Relaxed surfaces of Mn3Ga2 (I4/mmm)

Miller indices refer to the conventional cell with roughly a = 2.8 Å, c = 17.9 Å. A slab's termination, or an adsorbate's site, needn't be the most stable one. Unless it was free, the lattice is the bulk crystal's, which may come from another functional.

A (105) slab (20 Ga and 30 Mn atoms), relaxed in r2SCAN:
50
Lattice="2.8184 0 0 0 22.7797 0 0 0 23.176" pbc="T T F"
Ga 0 5.638 7.038
Ga 0 10.125 7.031
Ga 1.409 17.022 7.027
Ga 1.409 21.511 7.01
Mn 0 0.993 7.088
Mn 1.409 3.374 7.08
Mn 1.409 7.879 7.146
Mn 1.409 12.384 7.105
Mn 0 14.761 7.087
Mn 0 19.264 7.126
Mn 1.409 1.611 9.33
Ga 0 3.909 9.336
Mn 0 13.002 9.345
Ga 1.409 15.298 9.34
Mn 1.409 6.161 9.43
Ga 0 8.458 9.387
Mn 1.409 10.713 9.411
Mn 0 17.548 9.419
Ga 1.409 19.843 9.367
Mn 0 22.101 9.392
Ga 0 2.13 11.54
Mn 1.409 4.416 11.588
Ga 0 6.701 11.636
Mn 1.409 8.952 11.599
Mn 0 11.274 11.597
Ga 1.409 13.523 11.552
Mn 0 15.806 11.588
Ga 1.409 18.088 11.624
Mn 0 20.337 11.579
Mn 1.409 22.659 11.577
Mn 1.409 2.67 13.746
Ga 0 0.374 13.789
Ga 0 4.922 13.84
Mn 1.409 7.22 13.846
Mn 0 9.51 13.784
Ga 1.409 11.768 13.809
Mn 0 14.063 13.757
Ga 1.409 16.313 13.836
Mn 0 18.609 13.831
Mn 1.409 20.898 13.764
Mn 1.409 0.952 16.03
Ga 0 3.193 16.138
Mn 1.409 5.458 16.096
Mn 0 7.838 16.088
Mn 0 12.347 16.05
Ga 1.409 14.59 16.149
Mn 0 16.85 16.089
Mn 1.409 19.228 16.071
Ga 0 21.486 16.145
Ga 1.409 10.101 16.166

A (103) slab (20 Ga and 30 Mn atoms, net moment 0.1 μB), relaxed in r2SCAN:
50
Lattice="2.8184 0 0 0 19.7944 0 0 0 26.5386" pbc="T T F"
Mn 0 6.692 7.195
Mn 1.409 16.616 7.22
Ga 1.409 4.491 7.53
Ga 0 14.416 7.552
Mn 0 2.323 8.155
Mn 1.409 12.244 8.173
Ga 1.409 0.113 8.486
Ga 0 10.033 8.499
Mn 1.409 7.881 9.111
Mn 0 17.776 9.14
Mn 0 5.64 9.759
Mn 1.409 15.546 9.782
Ga 1.409 3.408 10.197
Ga 0 13.318 10.219
Mn 0 1.172 10.737
Mn 1.409 11.085 10.752
Ga 0 8.869 11.176
Ga 1.409 18.758 11.192
Mn 1.409 6.674 11.747
Mn 0 16.57 11.774
Mn 0 4.414 12.247
Mn 1.409 14.318 12.274
Ga 1.409 2.219 12.76
Ga 0 12.12 12.781
Mn 0 0 13.269
Mn 1.409 9.897 13.269
Ga 0 7.675 13.758
Ga 1.409 17.576 13.779
Mn 1.409 5.476 14.264
Mn 0 15.381 14.292
Mn 0 3.225 14.764
Mn 1.409 13.12 14.792
Ga 1.409 1.036 15.346
Ga 0 10.925 15.362
Mn 1.409 8.71 15.786
Mn 0 18.623 15.802
Ga 0 6.476 16.32
Ga 1.409 16.387 16.342
Mn 1.409 4.249 16.756
Mn 0 14.154 16.78
Mn 0 2.019 17.398
Mn 1.409 11.913 17.427
Ga 0 9.761 18.04
Ga 1.409 19.681 18.052
Mn 1.409 7.55 18.366
Mn 0 17.471 18.383
Ga 0 5.378 18.986
Ga 1.409 15.303 19.008
Mn 1.409 3.179 19.319
Mn 0 13.103 19.344

A (001) slab (4 Ga and 6 Mn atoms, net moment 1.1 μB), relaxed in r2SCAN with the first 4 atoms held:
10
Lattice="2.8184 0 0 0 2.8184 0 0 0 30.3888" pbc="T T F"
Mn 1.409 1.409 12.481
Ga 0 0 14.296
Mn 1.409 1.409 16.089
Ga 0 0 17.882
Mn 0 0 7.206
Ga 1.409 1.409 8.948
Mn 0 0 10.688
Mn 1.409 1.409 19.631
Mn 0 0 21.411
Ga 1.409 1.409 23.07

A (107) slab (24 Ga and 36 Mn atoms, net moment 0.7 μB), relaxed in r2SCAN with the first 22 atoms held:
60
Lattice="2.8184 0 0 0 26.6376 0 0 0 25.6421" pbc="T T F"
Mn 1.409 9.144 10.927
Mn 0 22.463 10.927
Ga 0 11.392 11.308
Ga 1.409 24.708 11.306
Mn 0 0.297 11.662
Mn 1.409 13.655 11.705
Mn 1.409 2.545 12.043
Mn 0 15.904 12.087
Ga 0 4.808 12.44
Ga 1.409 18.13 12.443
Mn 1.409 7.056 12.821
Mn 0 20.375 12.821
Ga 0 9.305 13.202
Ga 1.409 22.621 13.199
Mn 1.409 11.568 13.599
Mn 0 24.847 13.556
Mn 1.409 0.458 13.937
Mn 0 13.816 13.98
Ga 0 2.721 14.334
Ga 1.409 16.042 14.337
Mn 1.409 4.969 14.715
Mn 0 18.288 14.715
Mn 0 0.27 7.206
Ga 1.409 2.449 7.335
Ga 0 15.928 7.668
Mn 1.409 18.057 7.811
Mn 0 4.575 7.862
Mn 1.409 6.878 8.24
Mn 0 20.269 8.264
Ga 0 9.093 8.493
Ga 1.409 22.464 8.505
Mn 1.409 11.258 8.99
Mn 0 24.573 9.026
Ga 0 13.478 9.289
Ga 1.409 0.161 9.423
Mn 0 2.419 9.782
Mn 1.409 15.692 9.861
Mn 0 17.99 10.145
Mn 1.409 4.689 10.157
Ga 0 6.932 10.527
Ga 1.409 20.242 10.534
Ga 0 7.191 15.111
Ga 1.409 20.501 15.11
Mn 1.409 9.447 15.512
Mn 0 22.741 15.471
Mn 0 11.759 15.815
Mn 1.409 25.002 15.831
Ga 0 0.627 16.198
Ga 1.409 13.966 16.366
Mn 1.409 2.851 16.609
Mn 0 16.181 16.66
Ga 0 4.957 17.141
Ga 1.409 18.347 17.147
Mn 1.409 7.151 17.379
Mn 0 20.558 17.392
Mn 0 9.358 17.848
Mn 1.409 22.85 17.768
Ga 1.409 11.483 17.989
Ga 0 24.974 18.285
Mn 1.409 0.515 18.415
